Relaxed structures: amorphous SiO2/HfO2 with an oxide layer of 75% C and 25% Cs

Each slab has the added oxide between SiO2 below and HfO2 above. Learned potentials melted, quenched and relaxed it. DFT then relaxed only its middle, for up to 12 steps.

A slab (C6Cs2Hf24O109Si24), relaxed in r2SCAN:
165
Lattice="10.5 0 0 0 10.5 0 0 0 30" pbc="T T F"
O 2.121 7.28 5.034
O 0.8 4.905 5.05
O 3.674 9.359 5.34
O 4.831 1.484 5.444
O 0.813 2.128 5.396
O 10.127 7.461 5.405
O 3.021 3.514 5.511
Si 0.868 6.426 5.618
O 6.137 9.443 5.675
Si 1.425 3.586 5.799
O 0.05 10.174 5.809
Si 4.831 10.38 5.918
Si 3.241 7.932 6.006
Si 4.372 2.923 6.2
O 5.405 4.219 6.184
O 4.287 6.705 6.191
O 6.742 6.724 6.427
Si 9.913 8.779 6.359
Si 0.687 0.964 6.546
O 8.355 8.876 6.589
Si 6.857 8.357 6.671
Si 5.452 5.758 6.798
O 1.055 6.288 7.237
O 2.126 0.716 7.288
O 1.073 3.748 7.374
O 2.691 8.242 7.524
O 4.603 10.493 7.51
O 4.023 2.496 7.743
O 10.264 1.556 7.769
O 0.096 8.623 7.821
Si 3.498 0.993 8.141
Si 1.317 7.613 8.127
O 6.269 8.581 8.157
O 5.309 5.519 8.404
Si 0.381 2.865 8.528
O 9.549 3.579 9.143
O 2.838 5.159 9.55
O 3.389 0.695 9.702
O 1.511 2.857 9.742
Si 4.356 5.745 9.675
O 1.481 7.587 9.729
Si 5.782 8.234 9.655
O 4.392 7.369 9.811
O 6.932 7.339 10.339
O 5.468 9.626 10.425
Si 1.889 4.273 10.555
Si 9.458 4.03 10.703
O 8.816 10.328 10.658
O 5.115 4.997 10.865
O 8.422 5.249 10.93
Si 4.101 10.35 10.899
O 0.391 4.752 10.988
Si 1.819 8.127 11.234
O 3.003 9.253 11.382
O 9.219 2.564 11.502
Si 7.729 6.603 11.536
O 0.493 8.946 11.716
Si 8.548 1.062 11.77
Si 9.422 9.292 11.843
O 4.458 0.962 12.025
O 7.002 1.319 12.036
O 2.657 4.246 11.969
O 2.164 6.824 12.121
O 8.665 7.849 12.084
Si 5.454 4.947 12.446
O 6.72 5.978 12.659
Si 5.654 1.766 12.831
O 5.676 3.386 12.791
O 9.226 0.054 12.937
Cs 1.499 1.5 12.884
Si 2.679 5.58 13.082
O 4.282 5.601 13.332
O 9.085 5.097 13.836
O 1.56 4.82 14.142
O 5.809 1.159 14.342
O 3.744 1.92 14.627
C 8.378 4.591 14.605
O 2.48 6.759 14.556
O 2.559 9.571 14.847
O 10.1 2.587 14.938
C 4.674 1.288 15.133
C 1.709 5.847 15.07
O 7.655 4.094 15.358
O 10.223 8.412 15.376
C 9.282 7.79 15.638
C 1.892 10.131 15.601
Cs 5.145 8.201 15.671
C 0.349 2.895 15.8
O 8.291 7.196 15.782
O 1.16 0.273 16.232
O 4.722 0.665 16.202
O 1.109 5.82 16.161
O 1.145 3.178 16.608
O 2.858 1.748 18.246
O 6.443 1.766 18.215
O 9.867 1.766 18.205
O 9.813 4.58 18.236
O 2.986 7.036 18.171
O 6.352 7.037 18.176
O 9.845 7.04 18.166
O 2.889 9.783 18.212
O 6.43 9.782 18.215
O 2.95 4.577 18.279
O 6.377 4.581 18.284
O 9.865 9.808 18.276
Hf 4.641 0.638 18.518
Hf 1.153 5.865 18.492
Hf 1.128 0.608 18.65
Hf 8.127 5.852 18.63
Hf 8.141 0.618 18.658
Hf 4.643 5.837 18.705
Hf 2.881 3.183 19.73
Hf 6.393 3.175 19.737
Hf 9.884 3.216 19.719
Hf 2.913 8.447 19.71
Hf 9.89 8.422 19.723
Hf 6.382 8.46 19.734
O 1.156 7.318 19.906
O 1.111 2.074 20.033
O 4.649 2.072 19.957
O 8.123 7.314 20.014
O 8.152 2.069 20.061
O 1.121 4.604 20.136
O 4.654 7.311 20.071
O 4.647 4.572 20.244
O 8.138 4.596 20.213
O 1.149 9.83 20.207
O 8.12 9.832 20.224
O 4.654 9.852 20.153
O 2.889 3.436 21.87
O 6.387 3.438 21.872
O 9.888 3.432 21.875
O 2.889 8.684 21.886
O 6.387 8.685 21.887
O 9.888 8.681 21.885
O 2.889 0.71 22.074
O 6.392 0.71 22.076
O 9.889 0.705 22.079
O 2.888 5.962 22.071
O 6.394 5.962 22.076
O 9.891 5.96 22.072
Hf 1.139 4.847 22.356
Hf 4.64 4.85 22.356
Hf 8.141 4.848 22.36
Hf 1.14 10.096 22.37
Hf 4.639 10.097 22.37
Hf 8.138 10.095 22.372
Hf 2.89 2.186 23.456
Hf 6.39 2.186 23.457
Hf 9.89 2.181 23.458
Hf 2.89 7.429 23.466
Hf 6.391 7.431 23.467
Hf 9.891 7.428 23.466
O 1.142 3.476 23.827
O 4.636 3.478 23.827
O 8.136 3.475 23.829
O 1.14 8.723 23.842
O 4.638 8.723 23.842
O 8.135 8.722 23.843
O 1.14 1.038 23.888
O 4.64 1.039 23.887
O 8.14 1.036 23.892
O 1.139 6.282 23.887
O 4.639 6.283 23.886
O 8.145 6.282 23.89

A slab (C6Cs2Hf24O109Si24), relaxed in r2SCAN:
165
Lattice="10.5 0 0 0 10.5 0 0 0 30" pbc="T T F"
O 8.537 1.519 5.055
O 7.627 9.33 5.091
O 7.318 6.586 5.157
O 8.149 4.062 5.33
O 9.685 7.836 5.287
O 0.241 3.421 5.397
O 1.026 5.926 5.561
Si 9.214 2.897 5.714
O 5.529 4.662 5.702
Si 8.112 7.9 5.721
Si 7.677 0.293 5.785
O 2.837 4.144 5.949
Si 7.079 5.138 5.891
Si 0.442 7.311 6.139
O 6.146 0.677 6.219
Si 1.261 4.443 6.199
O 1.574 8.473 6.405
Si 4.309 4.074 6.627
O 4.557 2.524 6.939
O 8.451 0.153 7.203
O 9.367 2.627 7.312
O 7.882 7.853 7.342
Si 5.653 1.527 7.538
O 7.405 5.312 7.483
O 10.353 6.924 7.59
O 3.285 7.091 7.703
O 0.984 4.418 7.818
Si 2.449 8.462 7.789
Si 8.473 1.536 8.072
O 7.002 2.208 8.141
O 4.376 4.827 8.062
O 3.362 9.729 8.137
Si 7.291 6.694 8.331
O 5.745 7.101 8.479
Si 4.351 6.326 8.638
O 5.095 0.825 8.864
Si 0.103 7.557 9.091
O 1.472 8.403 9.067
Si 0.774 4.657 9.386
O 8.989 0.901 9.489
Si 3.941 10.405 9.473
O 9.555 8.659 9.655
O 7.869 6.386 9.812
O 0.387 6.174 9.896
O 10.065 3.754 10.005
O 2.146 4.182 10.116
O 3.871 6.385 10.149
O 2.81 0.725 10.305
Si 9.076 10.045 10.399
O 4.607 9.336 10.491
O 7.668 9.684 11.104
Si 7.522 6.046 11.381
Si 9.82 3.834 11.611
O 5.929 5.678 11.593
Si 2.354 4.029 11.722
Si 4.369 6.208 11.669
O 10.027 10.376 11.661
Si 2.742 1.099 11.894
O 8.573 4.878 11.888
O 3.2 2.662 12.017
Si 4.537 9.181 12.11
O 9.437 2.401 12.232
O 0.802 4.187 12.299
O 3.322 5.171 12.332
O 7.742 7.347 12.283
O 4.109 7.636 12.406
Si 7.468 8.93 12.548
O 1.345 1.204 12.643
O 3.591 10.407 12.633
Si 10.248 1.065 12.752
O 5.929 9.318 12.887
O 8.362 9.314 13.794
O 6.603 2.058 13.866
O 9.908 0.938 14.307
O 10.227 6.636 14.281
C 5.588 1.772 14.363
C 0.551 7.457 14.357
O 1.389 8.271 14.414
O 4.83 5.728 14.583
O 4.551 1.514 14.808
C 4.709 6.732 15.159
Cs 8.699 3.981 15.319
Hf 8.788 10.255 15.509
O 4.539 7.748 15.713
O 1.823 4.986 15.886
O 6.93 0.012 16.093
C 2.123 3.914 16.141
O 2.397 2.839 16.38
O 6.862 6.161 16.466
O 9.667 8.895 16.611
Cs 2.82 10.167 16.765
O 6.195 2.652 16.931
O 9.049 1.263 17.099
O 4.775 4.379 17.232
C 5.641 3.533 17.618
C 7.287 6.333 17.587
Hf 6.986 0.678 17.924
O 8.568 6.329 17.87
O 6.431 6.531 18.624
Hf 9.445 8.623 18.573
O 5.146 0.434 18.665
O 10.264 3.8 18.749
O 7.69 9.512 18.674
Hf 9.958 1.801 18.784
O 5.968 3.681 18.902
O 1.499 1.709 18.987
O 0.493 7.121 18.96
O 10.419 10.257 19.121
Hf 4.522 5.375 19.176
O 8.03 1.928 19.53
Hf 9.729 5.522 19.544
O 3.128 4.148 19.575
O 3.435 6.901 19.579
O 2.953 9.434 20.101
O 8.704 7.465 20.206
Hf 4.617 0.057 20.481
Hf 1.909 3.012 20.532
O 8.134 4.915 20.534
Hf 1.742 7.224 20.538
Hf 1.394 0.067 20.562
Hf 6.998 3.232 20.608
Hf 6.867 7.136 20.637
O 5.581 5.372 20.95
O 3.031 1.449 20.974
O 0.711 5.378 20.972
O 5.67 8.752 21.009
O 0.216 1.806 21.091
O 5.672 1.781 21.11
O 0.591 8.752 21.148
O 6.919 0.007 22.708
O 1.674 3.491 22.73
O 6.921 3.496 22.709
O 1.672 6.996 22.733
O 6.919 7 22.712
O 1.673 10.498 22.731
O 4.39 -0.001 22.911
O 4.392 3.498 22.913
O 9.646 3.493 22.917
O 4.39 7 22.91
O 9.647 6.997 22.92
O 9.646 10.496 22.915
Hf 0.264 1.745 23.212
Hf 5.509 1.749 23.192
Hf 0.261 5.245 23.215
Hf 5.508 5.25 23.193
Hf 0.262 8.748 23.214
Hf 5.507 8.751 23.191
Hf 2.928 3.496 24.312
Hf 8.169 3.494 24.298
Hf 2.929 6.997 24.312
Hf 8.169 6.998 24.299
Hf 2.928 10.497 24.313
Hf 8.17 10.498 24.297
O 1.633 1.749 24.689
O 4.077 1.746 24.729
O 9.319 1.744 24.731
O 6.877 1.754 24.669
O 1.631 5.247 24.689
O 4.076 5.249 24.727
O 9.316 5.244 24.73
O 6.876 5.251 24.666
O 1.633 8.749 24.689
O 4.077 8.747 24.728
O 9.317 8.748 24.732
O 6.877 8.757 24.662

A slab (C6Cs2Hf24O109Si24), relaxed in r2SCAN:
165
Lattice="10.5 0 0 0 10.5 0 0 0 30" pbc="T T F"
O 0.289 7.352 5.091
O 8.168 8.371 5.09
O 7.539 0.433 5.25
O 5.524 9.154 5.221
O 8.546 5.795 5.299
O 2.95 8.216 5.296
O 7.878 3.098 5.625
Si 9.219 7.242 5.624
Si 7.068 9.426 5.691
O 3.415 0.221 5.952
O 9.895 1.526 6.018
O 10.325 4.081 5.996
Si 1.636 7.568 6.018
Si 4.06 9.236 5.951
Si 8.265 1.59 6.127
O 1.94 2.366 6.145
Si 8.732 4.411 6.118
Si 0.412 2.685 6.561
O 2.099 6.208 6.79
Si 2.875 1.327 6.996
O 9.375 7.399 7.242
O 1.203 8.597 7.207
O 7.112 9.356 7.323
O 4.313 8.902 7.502
O 4.19 2.051 7.641
O 7.849 1.303 7.705
O 8.316 4.594 7.662
Si 10.303 8.498 8.005
O 9.588 9.929 7.955
O 1.874 0.763 8.186
O 0.317 2.795 8.19
O 5.764 4.244 8.191
O 3.12 4.274 8.216
Si 2.657 5.803 8.265
Si 8.041 10.284 8.291
Si 4.426 3.384 8.544
O 3.954 6.67 8.721
Si 7.223 4.547 8.827
Si 4.076 8.28 8.945
Si 0.943 1.668 9.158
O 1.478 5.924 9.363
O 10.442 8.059 9.545
O 7.387 5.978 9.611
O 2.716 8.787 9.697
O 7.732 9.976 9.844
O 7.549 3.409 9.935
O 5.243 8.799 9.933
O 10.421 0.793 10.104
O 4.436 3.048 10.106
Si 0.566 6.798 10.353
O 1.807 2.103 10.507
O 9.833 5.906 10.889
Si 8.229 6.193 10.992
O 4.641 0.69 11.144
Si 2.384 8.768 11.294
Si 5.01 9.644 11.325
Si 0.956 1.006 11.401
O 8.097 7.749 11.422
Si 7.826 9.352 11.35
Si 4.517 2.299 11.567
Si 7.406 3.435 11.551
O 1.482 7.437 11.556
O 1.652 10.107 11.764
O 7.634 5.025 11.997
O 5.995 2.894 12.081
O 3.817 8.787 12.083
O 6.402 9.533 12.121
O 8.515 2.453 12.153
O 8.88 10.226 12.196
O 3.497 2.598 12.713
O 0.243 1.455 12.773
Si 9.13 1.173 12.909
Cs 4.738 5.313 13.715
O 8.667 1.097 14.422
O 5.518 8.438 15.018
O 5.772 0.242 15.137
C 5.663 9.587 15.088
Cs 2.172 1.911 15.231
O 2.547 7.091 15.504
C 2.652 8.202 15.819
O 6.683 3.204 16.024
O 9.489 6.91 16.115
O 2.774 9.322 16.102
Hf 8.214 1.845 16.171
O 6.671 5.399 16.357
C 9.239 8.088 16.485
O 9.918 2.576 16.712
C 6.288 4.228 16.716
O 10.069 9.028 16.735
O 7.986 8.312 16.901
O 7.833 0.432 17.356
O 5.505 4.051 17.698
Hf 8.048 6.289 17.775
O 8.616 4.501 18.131
O 0.931 4.776 18.452
Hf 8.892 9.658 18.499
Hf 10.114 3.298 18.577
O 5.041 0.329 18.689
O 3.648 6.189 18.68
C 3.809 0.497 18.886
O 9.85 1.001 18.863
O 3.267 1.679 18.881
O 9.331 7.389 18.938
O 6.478 6.526 19.035
O 3.034 10.001 19.155
Hf 5.029 5.093 19.5
O 6.76 2.088 19.628
Hf 2.038 5.73 19.706
O 7.205 9.241 19.71
C 7.42 3.086 20.11
O 0.807 2.699 20.287
O 8.717 2.996 20.263
O 3.298 4.16 20.33
O 1.766 7.907 20.259
O 6.806 4.14 20.391
O 9.895 9.501 20.396
Hf 6.204 0.324 20.518
Hf 9.979 1.06 20.804
Hf 2.702 2.303 20.795
Hf 10.045 7.532 20.813
Hf 6.413 7.574 20.808
O 4.916 9.03 21.025
Hf 2.909 9.265 21.056
O 4.958 6.201 21.217
O 1.495 0.508 21.344
O 4.375 1.021 21.297
O 0.803 5.948 21.31
O 8.202 6.772 21.333
O 8.047 0.691 21.385
O 2.905 2.278 22.97
O 6.401 2.275 22.968
O 9.905 2.273 22.968
O 2.897 7.526 22.964
O 6.404 7.524 22.966
O 9.906 7.524 22.966
O 2.903 5 23.16
O 6.404 4.998 23.16
O 9.904 4.995 23.155
O 6.404 10.248 23.158
O 9.904 10.248 23.157
O 2.904 10.252 23.161
Hf 1.153 6.118 23.448
Hf 4.654 6.116 23.448
Hf 8.155 6.115 23.449
Hf 1.155 0.868 23.451
Hf 4.655 0.869 23.452
Hf 8.155 0.866 23.451
Hf 2.902 8.78 24.549
Hf 6.403 8.781 24.548
Hf 9.904 8.78 24.549
Hf 2.903 3.533 24.553
Hf 6.404 3.531 24.551
Hf 9.904 3.531 24.55
O 1.154 2.24 24.924
O 4.654 2.241 24.925
O 8.153 2.239 24.92
O 1.153 7.489 24.922
O 4.65 7.491 24.916
O 8.155 7.489 24.918
O 1.151 4.682 24.977
O 4.653 4.683 24.978
O 8.155 4.681 24.979
O 1.153 9.931 24.978
O 4.654 9.931 24.978
O 8.153 9.93 24.977

A slab (C6Cs2Hf24O109Si24), relaxed in r2SCAN:
165
Lattice="10.5 0 0 0 10.5 0 0 0 31" pbc="T T F"
O 8.62 4.161 5.496
O 5.714 4.137 5.688
O 0.747 5.16 5.654
O 2.702 7.331 5.781
O 5.277 7.773 5.967
O 3.892 2.138 6.115
O 7.341 6.293 6.105
Si 7.195 4.681 6.166
Si 10.064 4.243 6.315
O 3.81 9.864 6.293
O 3.202 4.806 6.404
Si 2.022 5.938 6.37
Si 4.367 3.67 6.538
Si 3.845 8.242 6.535
O 0.061 2.708 6.664
Si 6.628 7.547 6.821
O 7.486 8.92 6.753
O 9.301 0.423 6.934
Si 3.911 0.792 7.074
Si 8.727 9.537 7.585
O 7.202 4.192 7.704
O 9.757 8.275 7.667
Si 9.943 1.676 7.788
O 9.688 4.899 7.766
O 1.394 6.51 7.753
O 2.667 0.768 8.084
O 5.21 1.019 8.069
O 4.679 3.568 8.128
O 3.847 7.892 8.139
O 6.277 7.185 8.388
Si 0.535 7.675 8.473
Si 8.517 4.153 8.623
O 8.979 2.593 8.74
O 1.433 8.998 8.717
O 0.371 0.977 8.92
O 8.257 10.079 9.035
Si 1.675 0.043 9.121
Si 5.148 2.332 9.056
Si 4.896 7.31 9.246
O 6.538 2.597 9.853
O 8.235 4.988 9.942
O 4.352 5.92 9.917
O 0.001 7.03 9.853
O 4.047 2.168 10.229
O 4.998 8.347 10.495
O 2.264 0.05 10.611
Si 8.426 10.001 10.645
O 1.924 5.681 11.037
O 9.984 9.88 11.108
O 7.779 8.612 11.168
Si 3.515 5.626 11.3
Si 0.519 6.437 11.266
O 7.758 0.811 11.351
Si 7.041 2.263 11.372
Si 8.411 4.972 11.539
Si 4.161 2.579 11.791
O 3.869 4.168 11.919
O 9.945 5.375 11.856
O 7.998 3.448 11.957
Si 4.644 8.241 12.092
Si 2.614 0.109 12.179
O 7.435 6.116 12.168
O 0.69 7.734 12.23
O 5.684 2.24 12.287
O 3.874 6.832 12.326
Si 7.463 7.716 12.474
Si 0.092 9.214 12.472
O 3.785 9.537 12.523
O 3.126 1.605 12.584
O 6.007 8.204 12.974
O 1.267 10.198 12.994
O 8.742 7.836 13.535
O 9.349 9.163 13.597
O 1.27 4.202 14.066
C 2.3 3.935 14.527
O 3.344 3.609 14.917
Cs 5.238 0.739 15.588
O 5.32 6.377 15.952
C 4.694 7.337 16.112
O 4.066 8.312 16.227
O 7.225 9.168 16.202
O 2.058 5.782 16.416
C 7.067 3.763 16.766
Cs 9.797 7.464 16.889
O 1.307 2.112 17.132
C 7.23 9.525 17.41
C 2.386 2.333 17.47
O 7.349 4.538 17.528
C 2.077 5.682 17.644
O 3.481 2.558 17.73
O 6.991 0.27 17.797
O 0.957 5.589 18.33
O 3.195 5.698 18.314
O 7.49 8.695 18.39
O 9.732 8.692 19.71
O 2.097 0.981 19.82
O 5.404 0.975 19.827
O 9.005 6.09 19.803
O 5.712 6.164 19.842
O 9.093 0.715 19.897
O 9.053 3.578 19.879
O 5.645 3.679 19.862
O 2.148 8.947 19.914
O 5.373 8.998 19.919
Hf 7.125 10.309 19.909
O 2.098 3.868 19.976
Hf 0.195 4.839 20.087
Hf 3.999 4.908 20.051
Hf 7.346 4.994 20.3
Hf 0.386 10.235 20.27
Hf 3.783 10.291 20.346
Hf 9.16 7.602 21.242
O 0.548 6.442 21.277
O 3.688 6.483 21.273
Hf 5.636 7.596 21.311
Hf 9.048 2.212 21.385
Hf 5.561 2.332 21.396
Hf 2.068 2.401 21.4
O 7.26 1.191 21.535
Hf 2.103 7.706 21.477
O 7.434 8.94 21.556
O 0.353 1.216 21.685
O 7.374 6.448 21.706
O 3.788 1.221 21.758
O 0.311 3.725 21.842
O 3.887 3.76 21.82
O 7.337 3.705 21.876
O 0.37 8.996 21.921
O 3.828 8.986 21.928
O 2.099 2.583 23.52
O 5.597 2.589 23.517
O 9.106 2.583 23.52
O 2.102 7.833 23.528
O 5.601 7.837 23.525
O 9.11 7.832 23.529
O 2.1 5.111 23.721
O 5.602 5.115 23.713
O 9.102 5.112 23.717
O 2.098 10.361 23.723
O 5.599 10.363 23.717
O 9.102 10.359 23.722
Hf 0.351 3.998 24.006
Hf 3.851 4.001 24.001
Hf 7.351 4.002 24.001
Hf 0.351 9.247 24.014
Hf 3.848 9.249 24.01
Hf 7.349 9.25 24.009
Hf 2.099 1.338 25.108
Hf 5.598 1.338 25.102
Hf 9.1 1.336 25.106
Hf 2.102 6.584 25.112
Hf 5.603 6.585 25.107
Hf 9.104 6.583 25.111
O 0.348 0.19 25.536
O 3.849 0.193 25.532
O 7.347 0.192 25.53
O 0.349 2.632 25.481
O 3.848 2.633 25.476
O 7.347 2.632 25.472
O 0.35 5.437 25.533
O 3.855 5.438 25.529
O 7.351 5.439 25.528
O 0.354 7.879 25.49
O 3.85 7.881 25.484
O 7.353 7.881 25.481

A slab (C6Cs2Hf24O109Si24), relaxed in r2SCAN:
165
Lattice="10.5 0 0 0 10.5 0 0 0 30" pbc="T T F"
O 6.755 5.609 5.121
O 3.919 6.022 5.111
O 9.316 6.219 5.128
O 10.026 8.776 5.128
O 8.464 3.611 5.295
O 1.366 6.71 5.294
O 8.96 0.891 5.51
Si 8.218 5.173 5.694
Si 10.4 7.28 5.695
O 2.693 2.35 5.808
Si 5.292 5.45 5.795
O 5.055 3.831 5.862
O 0.951 0.298 5.975
Si 9.948 10.167 5.978
Si 2.692 6.386 6.146
Si 8.991 2.382 6.215
O 4.995 1.237 6.502
Si 4.161 2.634 6.48
O 0.071 2.704 6.487
Si 1.38 1.749 6.573
O 3.12 7.67 7.04
O 5.299 9.043 7.114
O 2.547 5.173 7.239
O 5.401 6.365 7.162
O 8.339 5.241 7.314
O 10.437 7.407 7.326
O 9.418 9.768 7.476
Si 5.199 0.071 7.629
O 8.08 2.36 7.568
Si 4.609 7.704 7.697
O 3.86 3.095 8.002
O 1.715 1.569 8.137
O 6.625 0.3 8.336
Si 9.597 8.398 8.326
O 3.906 0.121 8.607
Si 3.162 4.442 8.566
O 8.208 7.57 8.595
Si 7.541 1.52 8.815
Si 8.342 5.941 8.754
Si 2.732 1.032 9.314
O 4.528 7.679 9.341
O 4.373 5.133 9.385
O 1.926 4.401 9.609
O 7.117 5.306 9.595
O 8.779 0.986 9.703
O 9.654 5.68 9.686
O 10.301 8.648 9.747
O 6.629 2.429 9.788
O 1.777 0.004 10.143
O 3.19 2.081 10.429
Si 4.365 6.421 10.359
Si 2.084 4.822 11.17
Si 6.826 5.191 11.176
O 2.968 6.257 11.211
Si 8.915 0.811 11.301
Si 9.729 5.775 11.305
Si 10.051 8.73 11.348
Si 6.36 2.297 11.387
O 5.648 6.333 11.409
Si 1.28 0.33 11.636
O 8.775 9.711 11.646
O 10.417 1.256 11.715
O 5.069 1.508 11.824
O 6.194 3.864 11.829
O 0.58 5.037 11.775
O 8.291 5.269 11.914
O 9.78 7.267 11.905
O 7.734 1.646 12.033
O 2.857 3.785 12.095
Si 3.532 2.196 12.242
O 0.807 9.35 12.162
O 2.401 0.961 12.577
O 5.903 9.166 12.919
C 6.672 8.374 13.274
O 7.412 7.576 13.686
O 3.982 2.461 13.805
Cs 4.314 5.082 14.212
O 9.804 5.391 14.608
C 8.715 5.043 14.761
Cs 3.676 0.006 14.904
O 7.625 4.696 14.991
O 8.099 1.672 15.628
O 6.142 8.024 16.226
O 3.332 7.538 16.31
C 7.537 2.044 16.554
C 6.486 7.142 16.864
O 9.512 9.722 17.075
C 2.706 7.603 17.346
O 6.942 2.433 17.491
O 6.819 6.194 17.487
O 2.397 8.758 17.92
O 2.323 6.503 17.996
C 9.195 9.128 18.069
O 7.958 8.687 18.346
O 10.054 8.803 19.045
O 2.867 0.817 19.494
O 0.376 0.879 19.534
O 2.932 4.03 19.543
O 0.403 4.146 19.528
O 5.64 4.185 19.549
O 8.105 4.182 19.535
Hf 1.585 9.62 19.549
O 5.648 0.704 19.587
O 8.125 0.769 19.55
O 5.835 7.71 19.624
Hf 1.744 5.736 19.732
Hf 6.846 5.828 19.767
Hf 6.99 2.462 19.897
Hf 6.952 9.598 19.873
Hf 1.716 2.44 19.991
O 1.257 7.65 20.159
O 8.553 6.32 20.712
O 3.255 9.275 20.843
Hf 4.256 0.662 21.018
Hf 9.55 0.718 21.047
Hf 9.558 4.256 21.012
O 3.332 6.052 20.991
Hf 4.312 4.136 21.056
Hf 4.474 7.726 21.137
Hf 9.935 7.801 21.058
O 8.45 9.338 21.183
O 8.429 2.49 21.339
O 3.17 2.409 21.438
O 5.705 2.467 21.506
O 0.428 5.832 21.542
O 5.822 5.895 21.527
O 0.495 9.633 21.516
O 0.433 2.505 21.559
O 5.694 9.482 21.57
O 4.56 0.716 23.196
O 9.81 0.722 23.193
O 4.564 4.217 23.196
O 9.813 4.223 23.195
O 4.566 7.722 23.199
O 9.817 7.715 23.197
O 1.835 0.716 23.389
O 7.085 0.718 23.393
O 1.839 4.217 23.391
O 7.088 4.218 23.39
O 1.844 7.716 23.39
O 7.091 7.715 23.392
Hf 0.721 2.467 23.677
Hf 5.97 2.468 23.68
Hf 0.723 5.968 23.68
Hf 5.974 5.967 23.68
Hf 0.723 9.465 23.676
Hf 5.972 9.466 23.681
Hf 3.306 0.715 24.778
Hf 8.555 0.717 24.778
Hf 3.306 4.214 24.78
Hf 8.558 4.217 24.779
Hf 3.309 7.716 24.781
Hf 8.56 7.716 24.78
O 4.598 2.466 25.148
O 9.848 2.469 25.146
O 4.601 5.964 25.149
O 9.85 9.469 25.144
O 2.157 2.464 25.206
O 7.407 2.469 25.207
O 2.16 5.967 25.21
O 7.411 5.966 25.209
O 9.852 5.967 25.152
O 2.159 9.465 25.205
O 4.601 9.468 25.154
O 7.41 9.465 25.206

A slab (C6Cs2Hf24O109Si24), relaxed in r2SCAN:
165
Lattice="10.5 0 0 0 10.5 0 0 0 30" pbc="T T F"
O 10.09 9.16 5.029
O 9.346 1.275 5.113
O 10.116 6.56 5.099
O 9.196 4.045 5.245
O 2.081 8.043 5.339
Si 0.441 7.893 5.611
O 7.469 5.895 5.779
Si 9.2 10.285 5.805
Si 9.087 5.543 5.89
O 4.703 9.292 5.929
O 7.614 9.796 5.901
Si 9.341 2.633 6.034
O 5.853 1.203 6.095
O 4.55 5.86 6.086
Si 3.198 8.731 6.411
Si 6.062 10.117 6.441
O 5.995 3.833 6.556
Si 6.083 5.442 6.553
O 0.166 2.857 6.936
Si 6.465 2.39 7.038
O 8.076 2.392 7.014
O 2.293 9.936 7.005
O 10.027 10.475 7.21
Si 3.392 6.002 7.287
O 0.282 7.858 7.252
O 1.754 5.787 7.353
O 9.614 5.577 7.467
O 3.493 7.612 7.564
Si 1.002 10.329 7.905
O 6.267 6.156 7.996
Si 0.398 6.431 8.062
O 6.15 9.936 8.057
O 3.85 4.76 8.257
O 1.461 1.271 8.486
Si 0.568 2.601 8.478
O 6.029 2.026 8.556
O 1.491 3.752 9.119
Si 6.25 0.559 9.234
O 0.791 9.448 9.229
O 9.719 2.384 9.332
Si 3.01 4.165 9.51
Si 6.394 6.049 9.581
O 0.373 6.579 9.703
O 7.753 0.508 9.875
O 6.465 4.463 10.008
O 7.779 6.666 10.159
O 5.038 0.325 10.259
O 3.743 2.956 10.297
O 5.245 6.963 10.312
Si 8.957 1.469 10.428
O 2.97 5.448 10.469
Si 0.873 9.928 10.765
O 2.39 10.436 11.034
O 10.152 0.514 11.08
O 8.17 2.6 11.317
Si 0.365 6.983 11.331
Si 7.034 3.772 11.393
Si 3.965 10.498 11.433
O 0.735 8.54 11.575
Si 7.883 6.546 11.789
Si 5.126 7.561 11.845
Si 4.165 2.863 11.879
O 4.487 9.053 11.974
O 5.735 3.144 12.116
Si 2.913 5.542 12.077
O 9.425 6.873 12.074
O 7.594 5.018 12.254
O 1.379 6.076 12.264
O 3.947 1.333 12.4
O 6.671 7.473 12.413
O 3.272 4.029 12.617
O 4.055 6.572 12.593
O 9.797 3.967 13.77
C 0.367 3.944 14.226
O 8.806 9.44 14.223
O 1.45 3.879 14.635
C 8.621 8.38 14.67
O 8.481 7.301 15.068
O 5.635 10.436 15.053
O 1.939 6.961 15.72
Cs 3.099 1.364 15.791
Cs 8.066 1.578 15.818
O 5.104 6.519 15.824
C 1.339 7.919 16.018
C 4.644 5.516 16.137
C 5.655 9.769 16.116
O 0.685 8.901 16.212
O 4.141 4.489 16.401
O 7.971 4.545 16.739
O 10.237 4.477 16.655
O 4.509 9.423 16.669
O 6.814 9.451 16.652
C 9.129 4.854 17.129
O 9.198 5.492 18.304
O 2.145 0.091 18.44
O 9.224 0.167 18.44
O 2.223 2.838 18.37
O 5.645 2.848 18.421
O 2.149 8.103 18.448
O 2.221 5.316 18.539
O 9.19 8.16 18.464
O 5.666 0.111 18.638
O 9.14 2.976 18.595
O 5.622 5.328 18.582
O 5.693 8.092 18.593
Hf 0.544 3.993 18.804
Hf 3.969 9.26 18.757
Hf 7.385 9.288 18.758
Hf 7.286 4.001 18.866
Hf 3.923 4.051 18.885
Hf 0.42 9.302 18.851
Hf 2.197 1.401 19.979
Hf 9.162 1.457 20.001
Hf 2.176 6.719 19.997
Hf 5.674 6.721 20.046
Hf 9.169 6.783 20.029
Hf 5.651 1.446 20.052
O 0.486 2.546 20.22
O 3.901 2.59 20.276
O 7.368 2.568 20.295
O 0.419 7.846 20.295
O 3.899 7.811 20.258
O 7.459 7.834 20.288
O 7.481 0.043 20.445
O 0.353 5.283 20.392
O 7.5 5.298 20.422
O 0.427 0.038 20.464
O 3.874 0.034 20.451
O 3.908 5.288 20.498
O 2.169 1.187 22.142
O 5.68 1.181 22.146
O 9.18 1.186 22.144
O 2.164 6.434 22.139
O 5.68 6.431 22.141
O 9.168 6.437 22.142
O 2.169 3.911 22.333
O 5.672 3.905 22.331
O 9.17 3.91 22.335
O 2.175 9.161 22.328
O 5.677 9.158 22.334
O 9.176 9.159 22.339
Hf 0.418 5.029 22.623
Hf 3.921 5.024 22.62
Hf 7.421 5.028 22.625
Hf 0.425 10.281 22.626
Hf 3.926 10.277 22.625
Hf 7.428 10.277 22.628
Hf 2.17 2.444 23.724
Hf 5.673 2.443 23.725
Hf 9.172 2.443 23.725
Hf 2.172 7.694 23.719
Hf 5.674 7.691 23.723
Hf 9.174 7.691 23.727
O 0.425 1.153 24.099
O 3.922 1.152 24.093
O 7.429 1.153 24.097
O 0.419 6.403 24.095
O 3.922 6.402 24.085
O 7.423 6.402 24.098
O 0.42 3.595 24.152
O 3.921 3.593 24.15
O 7.418 3.594 24.154
O 0.428 8.844 24.152
O 3.922 8.841 24.151
O 7.423 8.843 24.156
